Relaxed surfaces of La3Sc2Al3O12 (Ia-3d)

Miller indices refer to the conventional cell with roughly a = 12.7 Å. A slab's termination, or an adsorbate's site, needn't be the most stable one. Unless it was free, the lattice is the bulk crystal's, which may come from another functional.

A (210) slab (48 Al, 48 La, 192 O and 32 Sc atoms), relaxed in r2SCAN with the first 126 atoms held:
320
Lattice="12.7226 0 0 0 28.4487 0 0 0 27.0195" pbc="T T F"
O 10.754 3.225 11.461
La 0 11.379 11.485
Al 6.361 11.379 11.485
O 8.329 17.449 11.461
Al 0 25.604 11.485
La 6.361 25.604 11.485
O 0.647 9.017 11.659
O 10.189 10.843 11.714
O 5.714 23.241 11.659
O 8.895 25.067 11.714
O 11.51 13.489 11.816
O 7.574 27.714 11.816
O 5.714 9.813 12.057
O 0.647 24.037 12.057
La 3.181 2.134 12.196
Al 9.542 2.134 12.196
O 6.806 4.316 12.232
Al 1.59 5.69 12.196
La 4.771 5.69 12.196
Al 7.952 5.69 12.196
La 11.132 5.69 12.196
O 6.806 7.064 12.159
La 3.181 9.246 12.196
Al 9.542 9.246 12.196
Sc 3.181 12.802 12.196
Sc 9.542 12.802 12.196
La 3.181 16.358 12.196
Al 9.542 16.358 12.196
O 12.278 18.54 12.232
La 1.59 19.914 12.196
Al 4.771 19.914 12.196
La 7.952 19.914 12.196
Al 11.132 19.914 12.196
O 12.278 21.288 12.159
La 3.181 23.47 12.196
Al 9.542 23.47 12.196
Sc 3.181 27.026 12.196
Sc 9.542 27.026 12.196
O 5.714 1.567 12.335
O 0.647 15.791 12.335
O 7.574 12.115 12.576
O 11.51 26.339 12.576
O 10.189 0.537 12.678
O 0.647 2.363 12.733
O 8.895 14.761 12.678
O 5.714 16.587 12.733
La 0 0 12.907
Al 6.361 0 12.907
O 10.754 8.155 12.931
Al 0 14.224 12.907
La 6.361 14.224 12.907
O 8.329 22.379 12.931
O 2.736 4.569 12.991
O 1.213 12.911 12.974
O 3.626 18.793 12.991
O 5.149 27.135 12.974
O 0.445 6.485 13.317
O 5.916 20.709 13.317
O 2.534 0.139 13.474
O 8.329 9.312 13.51
O 3.828 14.363 13.474
O 10.754 23.537 13.51
O 9.097 5.726 13.57
Sc 0 8.535 13.618
Sc 6.361 8.535 13.618
O 9.987 19.951 13.57
Sc 0 22.759 13.618
Sc 6.361 22.759 13.618
O 4.393 7.757 13.727
O 3.626 11.343 13.667
O 1.968 21.981 13.727
O 2.736 25.567 13.667
O 8.895 2.706 13.763
O 10.189 16.93 13.763
O 12.278 10.584 13.92
O 6.806 24.809 13.92
O 9.987 12.5 14.246
O 9.097 26.725 14.246
Al 0 2.845 14.33
La 6.361 2.845 14.33
O 11.51 4.159 14.263
O 1.968 8.914 14.306
La 0 17.069 14.33
Al 6.361 17.069 14.33
O 7.574 18.383 14.263
O 4.393 23.139 14.306
O 7.008 0.482 14.504
O 12.076 14.706 14.504
O 3.828 2.308 14.559
O 2.534 16.532 14.559
O 5.149 4.955 14.661
O 1.213 19.179 14.661
O 12.076 1.278 14.902
O 7.008 15.503 14.902
Al 3.181 0.711 15.041
La 9.542 0.711 15.041
Sc 3.181 4.267 15.041
Sc 9.542 4.267 15.041
Al 3.181 7.823 15.041
La 9.542 7.823 15.041
La 1.59 11.379 15.041
Al 4.771 11.379 15.041
La 7.952 11.379 15.041
Al 11.132 11.379 15.041
O 5.916 12.753 15.004
Al 3.181 14.936 15.041
La 9.542 14.936 15.041
Sc 3.181 18.492 15.041
Sc 9.542 18.492 15.041
Al 3.181 22.048 15.041
La 9.542 22.048 15.041
Al 1.59 25.604 15.041
La 4.771 25.604 15.041
Al 7.952 25.604 15.041
La 11.132 25.604 15.041
O 0.445 26.978 15.004
O 5.916 10.006 15.077
O 0.445 24.23 15.077
O 7.008 7.256 15.18
O 12.076 21.481 15.18
O 1.213 3.58 15.421
O 5.149 17.804 15.421
O 2.534 6.227 15.523
O 3.828 20.451 15.523
O 12.076 8.052 15.578
O 7.008 22.277 15.578
O 2.203 10.529 8
O 4.366 24.827 8.029
O 7.986 26.42 8.021
O 9.51 8.931 8.059
Sc 0.531 11.195 8.101
O 2.76 14.25 8.09
O 9.597 23.098 8.077
O 3.592 0.157 8.159
O 10.373 5.602 8.204
Sc 6.385 11.594 8.179
O 6.922 13.394 8.225
O 8.705 19.835 8.215
Sc 6.118 25.618 8.18
Sc 0.025 25.835 8.193
O 12.205 27.634 8.272
La 12.647 5.577 8.617
O 7.504 6.928 8.642
O 4.589 11.706 8.63
La 6.427 19.851 8.605
O 1.829 25.921 8.628
O 9.949 1.184 8.672
O 2.593 5.19 8.683
O 9.173 15.4 8.682
O 3.783 19.408 8.675
O 11.566 21.12 8.665
O 12.015 3.495 8.984
O 1.261 7.715 9.039
O 7.082 17.722 8.986
O 7.075 3.984 9.102
Al 6.56 5.575 9.056
O 12.058 18.202 9.119
Al 12.551 19.81 9.065
O 5.13 21.885 9.073
La 1.723 0.026 9.22
La 9.641 3.511 9.206
Sc 9.55 7.125 9.152
O 0.401 12.81 9.213
La 4.632 14.239 9.215
La 9.435 17.894 9.208
Sc 9.528 21.454 9.16
Al 3.149 24.86 9.239
La 9.348 24.903 9.223
Al 3.353 10.62 9.301
Al 1.592 14.231 9.349
La 7.983 28.441 9.322
Al 4.739 0.047 9.443
Al 11.11 0.087 9.398
Sc 3.086 7.06 9.411
O 12.227 10.084 9.371
La 9.624 10.525 9.372
Al 7.988 14.299 9.368
Sc 3.28 21.326 9.412
O 5.98 1.27 9.463
La 11.082 14.469 9.544
O 0.421 15.515 9.474
O 6.914 24.271 9.475
O 5.764 27.032 9.531
Al 3.018 3.802 9.57
Al 3.383 18.042 9.583
O 5.143 6.347 9.738
O 3.992 9 9.713
O 2.441 23.222 9.682
O 1.235 20.557 9.764
O 7.044 10.866 9.857
O 12.064 25.089 9.858
O 1.972 2.506 9.989
O 4.377 16.686 9.978
O 11.5 7.279 10.085
Al 0.058 8.467 10.061
O 9.13 13.087 10.103
O 7.56 21.44 10.135
Al 6.325 22.702 10.071
La 12.538 22.695 10.127
La 6.494 8.422 10.15
O 10.019 27.353 10.186
O 12.333 0.81 10.474
O 6.767 14.998 10.451
O 4.372 3.7 10.643
Sc 6.431 2.769 10.699
Sc 12.669 2.839 10.745
O 8.856 8.723 10.675
Sc 0.006 17.073 10.716
Sc 6.427 17.068 10.725
O 2.016 17.909 10.655
O 10.237 22.863 10.714
O 3.577 0.08 10.832
O 9.042 5.721 10.802
O 2.582 11.198 10.831
O 2.72 14.233 10.767
O 10.029 19.839 10.825
O 8.342 2.096 10.9
O 10.788 16.314 10.936
O 3.722 25.395 10.899
O 0.525 4.931 11.02
O 5.816 19.11 11.037
O 2.752 6.81 11.38
O 5.149 12.671 11.382
O 3.602 21.016 11.395
O 1.202 26.902 11.411
Al 6.339 5.721 15.705
O 7.566 4.469 15.798
O 2.012 13.834 15.775
Al 0.042 19.932 15.753
O 4.353 28.057 15.803
La 12.652 5.738 15.91
O 9.96 10.31 15.857
O 11.497 18.703 15.911
La 6.321 19.948 15.873
O 9.114 24.478 15.876
O 10.18 5.84 16.157
O 12.116 12.275 16.187
O 6.873 26.355 16.209
O 1.919 0.727 16.328
O 4.469 14.955 16.293
O 8.874 20.09 16.287
O 3.647 11.339 16.404
O 2.68 25.654 16.417
Sc 6.337 0.115 16.527
O 3.978 8.297 16.549
Sc 0.058 14.273 16.513
O 9.247 17.044 16.529
Sc 0.011 28.368 16.548
O 9.765 2.815 16.598
O 8.395 13.354 16.56
Sc 6.365 14.123 16.553
O 10.756 27.481 16.581
O 5.882 2.117 16.75
O 0.493 16.349 16.693
O 2.592 22.574 16.664
O 1.037 10.059 16.932
O 3.504 3.999 17.135
O 2.864 18.235 17.147
La 0.093 22.698 17.14
O 5.131 24.155 17.067
O 8.348 0.204 17.159
La 6.388 8.44 17.192
Al 6.263 22.791 17.154
O 5.768 6.175 17.316
O 10.75 14.654 17.268
O 0.79 20.493 17.252
Al 11.242 2.81 17.438
Al 0.005 8.457 17.414
Al 7.795 17.085 17.41
O 9.079 8.051 17.515
O 7.543 10.634 17.571
Al 9.789 13.269 17.617
O 10.241 22.13 17.592
O 11.488 24.8 17.615
Al 9.353 27.364 17.598
La 1.554 2.665 17.671
O 12.343 4.077 17.665
La 4.797 16.825 17.693
O 6.743 18.392 17.668
O 5.353 21.36 17.682
O 12.129 1.394 17.818
La 3.41 6.345 17.799
Sc 2.931 9.837 17.78
Sc 9.708 9.996 17.842
O 6.936 15.664 17.818
La 3.101 20.525 17.779
Al 9.734 20.459 17.757
Sc 9.381 24.131 17.843
Sc 3.189 24.368 17.818
Al 4.717 2.802 17.938
Al 10.124 6.533 17.856
O 11.842 6.927 17.911
Al 1.685 16.98 17.897
La 3.066 13.41 18.019
O 1.723 7.903 18.056
O 5.64 12.924 18.077
La 11.388 17.407 18.115
O 0.697 27.165 18.114
La 3.322 27.82 18.059
La 7.691 3.912 18.151
Al 6.038 11.279 18.186
O 0.769 13.638 18.241
O 7.536 23.496 18.176
Al 0.198 25.563 18.249
O 11.551 9.532 18.293
O 5.637 27.813 18.257
O 3.491 1.673 18.548
O 5.05 9.928 18.545
O 2.902 15.86 18.494
O 8.93 26.007 18.542
La 0.021 11.508 18.605
O 10.147 11.93 18.576
O 1.245 24.242 18.599
La 6.321 25.73 18.565
O 9.198 5.395 18.776
O 10.153 19.219 18.786
O 2.353 11.36 18.944
O 5.701 3.69 19.038
O 0.603 17.749 18.991
O 3.989 25.681 19.007

A (211) slab (24 Al, 24 La, 96 O and 16 Sc atoms), relaxed in r2SCAN with the first 68 atoms held:
160
Lattice="11.0181 0 0 0 17.9925 0 0 0 26.5447" pbc="T T F"
O 9.765 3.564 11.199
O 4.256 5.432 11.199
O 2.342 10.703 11.215
O 7.851 16.286 11.215
O 6.762 3.726 11.292
O 1.253 5.27 11.292
O 4.489 12.417 11.281
O 9.998 14.571 11.281
O 9.112 0.934 11.66
La 2.755 3.374 11.715
La 8.264 5.623 11.715
O 3.603 8.062 11.66
Al 2.755 12.37 11.715
Al 8.264 14.619 11.715
O 3.603 1.077 11.908
O 9.112 7.919 11.908
O 8.365 10.845 12.189
O 2.856 16.143 12.189
Sc 1.836 0 12.365
Sc 7.345 0 12.365
Al 10.1 2.249 12.365
Al 4.591 6.747 12.365
Sc 1.836 8.996 12.365
Sc 7.345 8.996 12.365
Al 10.1 11.245 12.365
Al 4.591 15.743 12.365
O 0.817 1.849 12.541
O 6.326 7.147 12.541
O 5.579 10.073 12.822
O 0.07 16.915 12.822
Al 6.427 3.374 13.014
Al 0.918 5.623 13.014
La 6.427 12.37 13.014
La 0.918 14.619 13.014
O 0.07 9.93 13.069
O 5.579 17.058 13.069
O 4.692 3.421 13.448
O 10.201 5.575 13.448
O 2.42 12.722 13.437
O 7.929 14.267 13.437
O 6.84 1.706 13.515
O 1.331 7.29 13.515
O 10.435 12.56 13.531
O 4.926 14.429 13.531
O 1.906 4.355 13.801
O 7.415 4.641 13.801
O 9.688 2.649 14.059
O 4.179 6.347 14.059
O 2.856 9.768 14.054
O 8.365 17.22 14.054
La 4.591 1.125 14.312
La 10.1 7.872 14.312
Al 4.591 10.121 14.312
Al 10.1 16.868 14.312
O 2.342 0.143 14.418
O 7.851 8.853 14.418
O 4.926 11.788 14.868
O 10.435 15.201 14.868
La 0.918 2.249 14.962
Sc 3.673 4.498 14.962
Sc 9.182 4.498 14.962
La 6.427 6.747 14.962
La 0.918 11.245 14.962
Sc 3.673 13.494 14.962
Sc 9.182 13.494 14.962
La 6.427 15.743 14.962
O 7.929 11.788 15.055
O 2.42 15.201 15.055
O 1.069 12.521 8.267
Al 2.777 12.494 8.327
O 6.578 14.467 8.267
Al 8.286 14.495 8.327
O 3.141 10.826 8.514
O 8.65 16.163 8.514
O 9.286 13.151 8.555
O 3.777 13.837 8.555
O 10.096 1.381 8.969
O 4.587 7.615 8.969
O 6.088 11.535 9.207
O 0.579 15.454 9.207
O 9.768 9.253 9.292
La 0.836 10.399 9.289
La 6.345 16.589 9.289
O 4.259 17.736 9.292
Al 0.702 1.511 9.505
O 1.312 3.114 9.528
O 6.821 5.882 9.528
Al 6.211 7.486 9.505
La 8.272 11.203 9.691
Sc 5.524 13.395 9.715
Sc 0.014 13.594 9.715
La 2.763 15.786 9.691
O 4.491 2.765 9.844
O 10 6.231 9.844
La 8.186 2.103 9.914
La 2.677 6.893 9.914
Sc 5.476 4.444 10.036
Sc 10.985 4.552 10.036
O 1.311 0.1 10.241
O 6.82 8.896 10.241
La 4.617 10.178 10.31
La 10.126 16.811 10.31
Al 4.594 1.055 10.398
Al 10.103 7.941 10.398
O 6.42 0.781 10.55
O 0.91 8.215 10.55
O 10.534 11.694 10.69
O 5.025 15.295 10.69
O 7.333 13.404 10.846
O 1.824 13.585 10.846
O 10.559 0.104 15.461
O 5.049 8.892 15.461
Al 8.239 10.128 15.65
Al 2.73 16.861 15.65
La 8.356 1.2 15.8
O 3.222 2.603 15.75
O 8.731 6.393 15.75
La 2.847 7.796 15.8
O 10.004 9.785 15.866
O 4.495 17.204 15.866
O 10.916 4.285 16.027
O 5.407 4.711 16.027
O 10.679 12.84 16.183
O 5.17 14.149 16.183
O 6.008 1.71 16.332
O 8.081 3.465 16.346
O 2.572 5.532 16.346
O 0.499 7.286 16.332
O 2.533 12.559 16.514
O 8.043 14.429 16.514
Al 6.38 3.462 16.873
Al 0.871 5.534 16.873
La 6.315 12.356 16.922
La 0.806 14.633 16.922
O 7.192 10.207 17.04
O 1.683 16.782 17.04
O 1.729 9.953 17.076
O 7.238 17.036 17.076
O 1.186 1.685 17.271
O 6.695 7.311 17.271
Al 2.992 11.102 17.328
Al 8.501 15.887 17.328
Sc 0.05 0.071 17.45
Sc 5.363 0.192 17.445
Sc 10.872 8.804 17.445
Sc 5.559 8.925 17.45
Al 2.852 2.217 17.569
Al 8.361 6.78 17.569
O 9.483 1.229 17.754
O 3.974 7.767 17.754
O 4.573 10.881 17.883
O 10.082 16.108 17.883
O 3.816 0.879 18.16
O 9.325 8.118 18.16
La 9.854 3.77 18.414
La 4.345 5.227 18.414
O 2.944 3.64 18.502
O 5.922 3.686 18.49
O 0.413 5.311 18.49
O 8.453 5.356 18.502

A (100) slab (24 Al, 24 La, 96 O and 16 Sc atoms), relaxed in r2SCAN with the first 68 atoms held:
160
Lattice="12.7226 0 0 0 12.7226 0 0 0 28.3626" pbc="T T F"
O 1.968 0.445 11.944
O 10.754 5.916 11.944
O 4.393 6.806 11.944
O 8.329 12.278 11.944
O 12.076 1.968 12.146
O 0.647 4.393 12.146
O 7.008 8.329 12.146
O 5.714 10.754 12.146
Sc 0 0 12.591
Sc 6.361 0 12.591
Al 3.181 1.59 12.591
La 9.542 1.59 12.591
La 3.181 4.771 12.591
Al 9.542 4.771 12.591
Sc 0 6.361 12.591
Sc 6.361 6.361 12.591
Al 3.181 7.952 12.591
La 9.542 7.952 12.591
La 3.181 11.132 12.591
Al 9.542 11.132 12.591
O 7.008 1.968 13.036
O 5.714 4.393 13.036
O 12.076 8.329 13.036
O 0.647 10.754 13.036
O 4.393 0.445 13.238
O 8.329 5.916 13.238
O 1.968 6.806 13.238
O 10.754 12.278 13.238
O 2.534 2.736 13.803
O 10.189 3.626 13.803
O 3.828 9.097 13.803
O 8.895 9.987 13.803
La 0 3.181 14.181
Al 6.361 3.181 14.181
Al 0 9.542 14.181
La 6.361 9.542 14.181
O 0.445 0.647 14.559
O 12.278 5.714 14.559
O 5.916 7.008 14.559
O 6.806 12.076 14.559
O 9.097 1.213 15.125
O 3.626 5.149 15.125
O 9.987 7.574 15.125
O 2.736 11.51 15.125
O 5.149 2.534 15.327
O 7.574 3.828 15.327
O 1.213 8.895 15.327
O 11.51 10.189 15.327
Al 1.59 0 15.772
La 4.771 0 15.772
Al 7.952 0 15.772
La 11.132 0 15.772
Sc 3.181 3.181 15.772
Sc 9.542 3.181 15.772
La 1.59 6.361 15.772
Al 4.771 6.361 15.772
La 7.952 6.361 15.772
Al 11.132 6.361 15.772
Sc 3.181 9.542 15.772
Sc 9.542 9.542 15.772
O 11.51 2.534 16.217
O 1.213 3.828 16.217
O 7.574 8.895 16.217
O 5.149 10.189 16.217
O 2.736 1.213 16.419
O 9.987 5.149 16.419
O 3.626 7.574 16.419
O 9.097 11.51 16.419
La 0.058 3.24 7.959
O 12.306 0.97 8.239
O 5.88 12.244 8.23
O 0.47 5.502 8.285
O 6.844 6.9 8.29
Al 11.962 10.274 8.294
O 10.606 11.347 8.537
O 0.877 10.486 8.714
O 2.673 7.637 8.834
O 11.308 8.772 8.791
O 3.519 1.279 8.864
O 9.216 5.108 8.879
O 7.723 2.32 9.177
O 4.99 4.062 9.182
La 4.933 6.45 9.294
La 7.717 12.67 9.29
Al 4.707 0.039 9.367
La 1.597 0.124 9.442
Al 11.23 0.122 9.381
Al 7.977 6.292 9.411
La 11.15 6.274 9.421
Al 1.599 6.359 9.411
Sc 3.265 9.429 9.512
Sc 3.323 3.211 9.58
Sc 9.404 3.165 9.551
Sc 9.411 9.484 9.586
O 1.212 2.645 9.805
O 11.523 3.727 9.781
O 7.657 10.207 9.934
O 3.51 11.484 9.94
O 9.998 1.163 9.98
O 5.047 8.914 9.969
O 2.661 5.136 10.084
O 9.142 7.563 10.068
O 0.4 7.05 10.614
O 12.304 12.123 10.63
O 5.822 0.617 10.667
O 6.897 5.688 10.701
La 6.356 3.196 10.857
Al 0 3.186 11.019
Al 6.36 9.55 10.952
La 0.059 9.488 11.052
O 3.826 2.727 11.426
O 8.93 3.62 11.413
O 2.469 9.106 11.386
O 10.231 9.993 11.359
O 6.815 0.658 16.927
O 5.908 5.704 16.928
O 12.314 6.895 16.983
O 0.409 12.188 16.983
La 6.361 3.181 17.287
Al 6.361 9.542 17.319
Al 0 3.181 17.455
La 0 9.542 17.567
O 10.151 9.071 17.748
O 2.571 10.013 17.748
O 8.855 2.709 17.806
O 3.868 3.652 17.807
O 8.369 6.718 18.307
O 4.354 12.366 18.306
O 0.784 1.988 18.499
O 11.939 4.373 18.499
O 5.83 8.358 18.518
O 6.892 10.726 18.518
Sc 6.364 6.364 18.729
Sc 6.359 12.72 18.729
Sc 0.005 0.106 18.911
Sc 12.718 6.255 18.911
O 10.61 0.801 19.035
La 3.094 1.65 18.967
La 9.628 4.711 18.967
O 2.114 5.56 19.036
Al 9.537 7.915 18.968
La 3.148 7.953 19.02
La 9.575 11.13 19.021
Al 3.186 11.169 18.968
O 0.893 8.046 19.092
O 11.83 11.037 19.093
O 5.828 1.821 19.236
O 6.895 4.54 19.237
Al 9.007 1.61 19.315
Al 3.717 4.751 19.315
O 10.777 6.762 19.531
O 1.946 12.322 19.531
O 8.101 0.117 19.659
O 4.622 6.245 19.66
O 8.608 8.988 20.075
O 4.114 10.096 20.075
Al 6.362 3.181 20.237
La 6.361 9.542 20.381
O 8.181 2.747 20.471
O 4.543 3.614 20.472

A (210) slab (48 Al, 48 La, 192 O and 32 Sc atoms), relaxed in r2SCAN with the first 128 atoms held:
320
Lattice="12.7226 0 0 0 28.4487 0 0 0 27.2367" pbc="T T F"
Al 0 8.535 11.485
La 6.361 8.535 11.485
La 0 22.759 11.485
Al 6.361 22.759 11.485
O 5.714 6.172 11.659
O 8.895 7.998 11.714
O 0.647 20.396 11.659
O 10.189 22.222 11.714
O 7.574 10.644 11.816
O 11.51 24.869 11.816
O 0.647 6.968 12.057
O 5.714 21.192 12.057
O 12.278 1.471 12.232
La 1.59 2.845 12.196
Al 4.771 2.845 12.196
La 7.952 2.845 12.196
Al 11.132 2.845 12.196
O 12.278 4.219 12.159
La 3.181 6.401 12.196
Al 9.542 6.401 12.196
Sc 3.181 9.957 12.196
Sc 9.542 9.957 12.196
La 3.181 13.513 12.196
Al 9.542 13.513 12.196
O 6.806 15.695 12.232
Al 1.59 17.069 12.196
La 4.771 17.069 12.196
Al 7.952 17.069 12.196
La 11.132 17.069 12.196
O 6.806 18.443 12.159
La 3.181 20.625 12.196
Al 9.542 20.625 12.196
Sc 3.181 24.181 12.196
Sc 9.542 24.181 12.196
La 3.181 27.737 12.196
Al 9.542 27.737 12.196
O 5.714 12.946 12.335
O 0.647 27.17 12.335
O 11.51 9.27 12.576
O 7.574 23.494 12.576
O 10.189 11.916 12.678
O 0.647 13.742 12.733
O 8.895 26.141 12.678
O 5.714 27.966 12.733
O 8.329 5.31 12.931
La 0 11.379 12.907
Al 6.361 11.379 12.907
O 10.754 19.534 12.931
Al 0 25.604 12.907
La 6.361 25.604 12.907
O 3.626 1.724 12.991
O 5.149 10.066 12.974
O 2.736 15.948 12.991
O 1.213 24.29 12.974
O 5.916 3.64 13.317
O 0.445 17.864 13.317
O 10.754 6.467 13.51
O 2.534 11.518 13.474
O 8.329 20.692 13.51
O 3.828 25.743 13.474
O 9.987 2.881 13.57
Sc 0 5.69 13.618
Sc 6.361 5.69 13.618
O 9.097 17.106 13.57
Sc 0 19.914 13.618
Sc 6.361 19.914 13.618
O 1.968 4.912 13.727
O 2.736 8.498 13.667
O 4.393 19.136 13.727
O 3.626 22.722 13.667
O 8.895 14.085 13.763
O 10.189 28.31 13.763
O 6.806 7.739 13.92
O 12.278 21.964 13.92
O 9.097 9.656 14.246
O 9.987 23.88 14.246
La 0 0 14.33
Al 6.361 0 14.33
O 7.574 1.314 14.263
O 4.393 6.069 14.306
Al 0 14.224 14.33
La 6.361 14.224 14.33
O 11.51 15.538 14.263
O 1.968 20.294 14.306
O 7.008 11.862 14.504
O 12.076 26.086 14.504
O 3.828 13.687 14.559
O 2.534 27.912 14.559
O 1.213 2.11 14.661
O 5.149 16.334 14.661
O 12.076 12.658 14.902
O 7.008 26.882 14.902
Sc 3.181 1.422 15.041
Sc 9.542 1.422 15.041
Al 3.181 4.979 15.041
La 9.542 4.979 15.041
Al 1.59 8.535 15.041
La 4.771 8.535 15.041
Al 7.952 8.535 15.041
La 11.132 8.535 15.041
O 0.445 9.908 15.004
Al 3.181 12.091 15.041
La 9.542 12.091 15.041
Sc 3.181 15.647 15.041
Sc 9.542 15.647 15.041
Al 3.181 19.203 15.041
La 9.542 19.203 15.041
La 1.59 22.759 15.041
Al 4.771 22.759 15.041
La 7.952 22.759 15.041
Al 11.132 22.759 15.041
O 5.916 24.133 15.004
Al 3.181 26.315 15.041
La 9.542 26.315 15.041
O 0.445 7.161 15.077
O 5.916 21.385 15.077
O 12.076 4.412 15.18
O 7.008 18.636 15.18
O 5.149 0.735 15.421
O 1.213 14.959 15.421
O 3.828 3.382 15.523
O 2.534 17.606 15.523
O 7.008 5.208 15.578
O 12.076 19.432 15.578
Al 0 2.845 15.752
La 6.361 2.845 15.752
La 0 17.069 15.752
Al 6.361 17.069 15.752
O 1.877 21.926 8.095
O 10.992 23.571 8.109
O 8.743 2.785 8.239
O 12.1 10.75 8.214
O 3.511 11.584 8.189
Sc 0.148 22.738 8.221
O 7.011 24.882 8.209
O 2.914 25.331 8.2
O 10.279 17.024 8.279
O 2.141 8.822 8.45
La 12.596 16.942 8.623
O 3.802 2.396 8.714
La 6.429 2.716 8.659
O 11.501 4.175 8.676
O 2.496 16.492 8.677
O 7.512 18.571 8.674
O 9.229 26.812 8.716
O 9.775 12.56 8.755
La 1.505 10.973 8.946
O 4.732 22.413 8.924
O 7.108 0.652 9.008
Al 12.536 2.842 9.033
O 11.932 14.844 9.01
La 4.941 24.761 9.002
O 12.029 1.241 9.13
O 5.194 4.931 9.087
Al 6.544 17.218 9.089
O 1.113 18.972 9.078
La 9.447 0.611 9.201
La 9.609 14.899 9.196
O 7.052 15.605 9.2
Al 3.113 21.902 9.282
La 9.454 22.324 9.343
La 11.187 25.625 9.338
Sc 9.542 4.089 9.429
Sc 3.359 4.262 9.423
Al 11.036 11.475 9.352
Sc 2.968 18.367 9.442
Al 8 25.705 9.352
O 0.54 26.877 9.446
Al 2.95 7.856 9.496
La 9.613 7.953 9.455
Al 4.667 11.426 9.471
La 7.78 11.545 9.544
O 5.832 12.797 9.46
Sc 9.457 18.404 9.485
O 12.028 21.376 9.473
O 0.563 24.182 9.542
Al 1.757 25.571 9.458
Al 3.342 1.018 9.606
O 7.377 7.104 9.579
Al 2.977 15.128 9.56
O 1.242 3.6 9.684
O 5.875 10.109 9.666
O 5.05 17.847 9.682
La 6.07 20.379 9.657
O 2.505 6.179 9.763
O 3.634 20.244 9.837
La 12.643 5.775 10.046
O 11.913 7.948 10.027
O 7.227 22.283 10.045
Al 6.473 5.675 10.077
O 9.857 10.198 10.126
O 1.931 13.893 10.095
Al 12.688 19.838 10.085
O 4.39 28.238 10.111
O 7.599 4.3 10.196
O 11.463 18.557 10.206
O 9.151 24.531 10.207
O 6.828 26.373 10.542
O 10.138 5.863 10.593
O 12.179 12.138 10.585
O 9.044 20.121 10.566
O 1.963 0.93 10.659
Sc 12.657 14.152 10.729
Sc 6.35 14.293 10.659
O 4.337 15.125 10.659
Sc 6.39 28.361 10.72
Sc 12.705 28.384 10.652
O 10.029 2.8 10.844
O 3.806 8.31 10.949
O 3.547 11.434 10.885
O 9.056 17.02 10.851
O 2.559 22.552 10.937
O 2.801 25.676 10.896
O 10.787 27.709 10.922
O 8.261 13.488 10.952
O 5.874 2.103 11.063
O 0.476 16.292 11.081
O 3.612 3.968 11.412
O 1.234 9.762 11.426
O 2.741 18.155 11.44
O 8.365 0.42 11.496
O 10.701 14.646 11.502
O 5.151 24.027 11.482
O 4.348 10.981 15.818
O 2.002 25.206 15.818
O 11.518 1.565 15.898
O 9.117 7.433 15.881
O 9.972 21.643 15.891
O 7.602 15.842 15.977
O 6.885 9.317 16.218
O 12.183 23.534 16.229
O 1.945 12.128 16.345
O 8.934 3.056 16.36
O 2.671 8.579 16.429
O 9.919 14.166 16.443
O 10.122 17.247 16.406
O 3.686 22.802 16.432
O 4.373 26.379 16.377
O 9.125 28.387 16.446
Sc 0.005 11.363 16.52
Sc 6.284 11.406 16.474
Sc 0.057 25.614 16.466
Sc 6.301 25.647 16.51
O 10.717 10.483 16.603
O 8.339 24.732 16.629
O 2.573 5.496 16.677
O 3.77 19.696 16.692
O 5.894 13.444 16.79
O 0.404 27.64 16.804
O 2.687 1.176 17.092
La 0.081 5.755 17.05
Al 6.377 5.76 17.148
O 5.129 7.02 17.103
La 6.235 19.992 17.066
O 1.212 21.304 17.109
O 3.557 15.466 17.188
Al 0.039 19.965 17.15
O 8.319 11.719 17.279
O 10.757 25.934 17.272
O 0.64 3.388 17.43
O 5.722 17.594 17.396
O 10.28 5.205 17.589
O 11.538 7.816 17.584
O 12.333 15.535 17.649
O 8.753 19.397 17.595
O 7.559 22.029 17.596
Al 9.356 10.399 17.666
La 1.471 14.068 17.679
Al 9.155 17.712 17.742
O 0.924 18.53 17.71
Al 9.716 24.623 17.662
O 6.891 1.404 17.785
La 3.279 3.363 17.842
O 5.67 4.236 17.785
Sc 9.422 7.123 17.845
Sc 3.185 7.289 17.815
O 12.237 12.842 17.787
Al 11.134 14.234 17.808
La 3.003 17.748 17.78
Sc 9.677 21.361 17.842
Sc 3.16 21.551 17.846
O 6.729 27.162 17.789
Al 7.965 28.398 17.828
Al 4.694 14.182 17.882
Al 1.591 28.394 17.874
La 4.762 28.4 17.855
Al 9.501 3.59 17.999
La 10.967 28.376 18.016
O 0.743 10.152 18.135
La 3.295 10.772 18.071
La 8.099 14.132 18.055
O 5.62 24.405 18.132
La 3.056 25.014 18.06
O 7.558 6.566 18.169
O 11.506 20.683 18.185
Al 6.135 22.812 18.237
Al 0.241 8.556 18.257
O 5.641 10.766 18.265
O 0.708 24.972 18.265
O 10.781 2.505 18.643
O 1.237 7.193 18.625
La 6.32 8.67 18.595
O 8.931 9.028 18.575
O 3.507 13.105 18.58
O 5.116 21.463 18.591
La 0.041 22.893 18.595
O 10.156 23.236 18.554
O 2.781 27.336 18.601
O 8.265 16.783 18.856
O 0.496 0.846 18.992
O 3.984 8.623 19.002
O 5.8 15.036 19.014
O 2.373 22.864 19.027
Sc 12.573 2.607 19.05
Sc 6.518 2.874 19.054
O 9.963 14.162 19.09
Sc 6.353 16.821 19.083
O 9.108 28.279 19.114
O 4.585 2.145 19.191
O 8.254 3.668 19.189
